Relaxed structures: R-3c Ti2O3(01-12) on P63/mmc Ru(10-11)

2 cells of Ti2O3(01-12) on 4 of Ru(10-11), with [01-1-1] along [1-210]; the film is strained by −0.9% and −4.4% in the plane and +2.5% along its normal. The learned potential PET-MAD placed the film on the substrate, for up to three pairs of terminations. DFT then relaxed up to 6 Å on each side of the interface, with the rest of the substrate held and the rest of the film rigid, and the same atoms of each slab alone.

The interface (48 O, 48 Ru and 32 Ti atoms), relaxed in r2SCAN+rVV10:
128
Lattice="-5.3983 0 0 0 -9.7305 0 0 0 40.32" pbc="T T F"
Ru -2.7 -5.038 7.107
Ru -0.001 -5.038 7.107
Ru -4.05 -0.173 7.107
Ru -1.351 -0.173 7.107
Ru -4.049 -7.259 7.391
Ru -1.35 -7.259 7.391
Ru -2.699 -2.393 7.391
Ru 0 -2.393 7.391
Ru -2.701 -8.813 9.063
Ru -0.002 -8.813 9.063
Ru -4.051 -3.947 9.063
Ru -1.352 -3.947 9.063
Ru -2.7 -6.187 9.367
Ru 0 -6.187 9.367
Ru -4.049 -1.321 9.367
Ru -1.35 -1.321 9.367
Ru -4.049 -7.674 11.117
Ru -1.35 -7.674 11.117
Ru -2.7 -2.808 11.117
Ru -0.001 -2.808 11.117
Ru -4.049 -5.054 11.453
Ru -1.35 -5.054 11.453
Ru -2.7 -0.189 11.453
Ru 0 -0.189 11.453
Ru -2.707 -6.543 13.14
Ru -4.049 -1.674 13.143
Ru -0.008 -6.541 13.169
Ru -1.343 -1.68 13.152
Ru -4.057 -8.787 13.487
Ru -1.36 -8.785 13.49
Ru -5.392 -3.92 13.488
Ru -2.702 -3.92 13.488
Ru -4.056 -5.415 15.225
Ru -1.371 -5.42 15.201
Ru -5.392 -0.574 15.196
Ru -2.698 -0.522 15.2
Ru -2.738 -7.669 15.528
Ru -3.999 -2.813 15.536
Ru -0.026 -7.656 15.586
Ru -1.361 -2.793 15.56
Ru -4.024 -9.189 17.239
Ru -1.321 -9.158 17.249
Ru -0.033 -4.334 17.208
Ru -2.751 -4.276 17.275
Ru -1.476 -6.532 17.525
Ru -5.334 -1.736 17.5
Ru -2.6 -1.642 17.533
Ru -4.164 -6.587 17.555
Ti -2.959 -8.14 19.361
Ti -0.29 -5.321 19.524
Ti -3.121 -3.194 19.466
Ti -0.375 -0.43 19.53
O -1.98 -6.397 19.646
O -4.636 -6.992 19.666
O -4.923 -2.202 19.663
O -2.235 -1.42 19.67
O -4.165 -9.37 20.581
O -1.458 -8.832 20.622
O -4.175 -4.508 20.621
O -1.495 -3.976 20.563
Ti -5.291 -7.8 21.33
Ti -2.61 -5.565 21.327
Ti -5.393 -2.971 21.376
Ti -2.683 -0.651 21.384
O -0.798 -6.238 21.935
O -3.565 -2.218 21.943
O -0.852 -1.382 21.923
O -3.503 -7.091 21.983
O -5.327 -8.633 23.22
O -2.631 -4.723 23.219
O -5.341 -3.769 23.244
O -2.639 -9.591 23.254
Ti -3.524 -7.905 23.719
Ti -0.828 -5.455 23.708
Ti -3.519 -3.046 23.702
Ti -0.817 -0.579 23.707
O -1.906 -7.036 24.468
O -4.614 -6.323 24.477
O -1.909 -2.168 24.46
O -4.614 -1.462 24.469
Ti -0.281 -7.902 25.187
Ti -2.985 -5.47 25.186
Ti -0.281 -3.036 25.187
Ti -2.985 -0.605 25.186
O -1.165 -9.588 25.635
O -3.858 -8.63 25.633
O -1.165 -4.723 25.635
O -3.858 -3.764 25.633
O -0.327 -7.153 27.055
O -3.011 -6.193 27.053
O -0.327 -2.288 27.055
O -3.011 -1.327 27.053
Ti -3.9 -7.875 27.502
Ti -1.194 -5.444 27.499
Ti -3.9 -3.01 27.502
Ti -1.194 -0.579 27.499
O -4.954 -9.463 28.247
O -2.27 -8.751 28.249
O -4.954 -4.598 28.247
O -2.27 -3.886 28.249
Ti -0.646 -7.857 28.96
Ti -3.345 -5.493 28.963
Ti -0.646 -2.992 28.96
Ti -3.345 -0.628 28.963
O -4.222 -7.171 29.445
O -1.525 -6.178 29.437
O -4.222 -2.306 29.445
O -1.525 -1.313 29.437
O -3.467 -9.611 30.805
O -0.762 -8.612 30.802
O -3.467 -4.746 30.805
O -0.762 -3.747 30.802
Ti -4.352 -7.915 31.366
Ti -1.654 -5.434 31.366
Ti -4.352 -3.05 31.366
Ti -1.654 -0.569 31.366
O -2.784 -6.997 32.103
O -0.088 -6.357 32.103
O -2.784 -2.132 32.103
O -0.088 -1.492 32.103
Ti -1.233 -8.09 32.662
Ti -3.931 -5.265 32.664
Ti -1.233 -3.224 32.662
Ti -3.931 -0.4 32.664
O -2.216 -9.596 33.249
O -4.915 -8.625 33.243
O -2.216 -4.731 33.249
O -4.915 -3.759 33.243

The strained slab of R-3c Ti2O3(01-12) alone (48 O and 32 Ti atoms), relaxed in r2SCAN+rVV10:
80
Lattice="-5.3983 0 0 0 -9.7305 0 0 0 26.88" pbc="T T F"
O -4.82 -7.183 6.547
O -2.12 -6.218 6.545
O -4.82 -2.317 6.546
O -2.121 -1.352 6.545
Ti -3.091 -7.736 7.103
Ti -0.393 -5.664 7.104
Ti -3.091 -2.872 7.103
Ti -0.393 -0.799 7.103
O -4.207 -9.479 7.664
O -1.508 -8.786 7.663
O -4.207 -4.614 7.662
O -1.508 -3.921 7.663
Ti -5.322 -7.918 8.422
Ti -2.622 -5.484 8.421
Ti -5.321 -3.053 8.421
Ti -2.622 -0.618 8.421
O -3.529 -7.175 8.964
O -0.829 -6.225 8.964
O -3.529 -2.31 8.963
O -0.829 -1.359 8.964
O -5.389 -3.784 10.35
O -2.692 -9.617 10.35
O -5.389 -8.65 10.35
O -2.692 -4.752 10.35
Ti -3.571 -7.94 10.819
Ti -0.875 -5.46 10.819
Ti -3.572 -3.075 10.819
Ti -0.875 -0.596 10.818
O -1.948 -7.055 11.542
O -4.652 -6.346 11.544
O -1.949 -2.19 11.542
O -4.651 -1.481 11.544
Ti -0.323 -7.921 12.282
Ti -3.026 -5.489 12.281
Ti -0.323 -3.055 12.282
Ti -3.026 -0.624 12.281
O -1.207 -9.607 12.73
O -3.9 -8.649 12.728
O -1.207 -4.742 12.73
O -3.9 -3.783 12.728
O -0.369 -7.172 14.15
O -3.053 -6.212 14.148
O -0.369 -2.307 14.15
O -3.053 -1.346 14.148
Ti -3.942 -7.894 14.598
Ti -1.236 -5.463 14.594
Ti -3.942 -3.029 14.598
Ti -1.236 -0.598 14.594
O -4.996 -9.482 15.342
O -2.312 -8.77 15.345
O -4.996 -4.617 15.342
O -2.312 -3.905 15.345
Ti -0.688 -7.876 16.055
Ti -3.387 -5.512 16.058
Ti -0.688 -3.011 16.055
Ti -3.387 -0.647 16.058
O -4.264 -7.19 16.54
O -1.567 -6.197 16.532
O -4.264 -2.325 16.54
O -1.567 -1.332 16.532
O -3.509 -9.63 17.9
O -0.804 -8.631 17.897
O -3.509 -4.765 17.9
O -0.804 -3.766 17.897
Ti -4.394 -7.934 18.461
Ti -1.696 -5.453 18.461
Ti -4.394 -3.069 18.461
Ti -1.696 -0.588 18.461
O -2.826 -7.016 19.198
O -0.13 -6.376 19.198
O -2.826 -2.151 19.198
O -0.13 -1.511 19.198
Ti -1.275 -8.109 19.758
Ti -3.973 -5.284 19.759
Ti -1.275 -3.243 19.758
Ti -3.973 -0.419 19.759
O -2.257 -9.615 20.345
O -4.956 -8.644 20.338
O -2.257 -4.75 20.345
O -4.956 -3.778 20.338
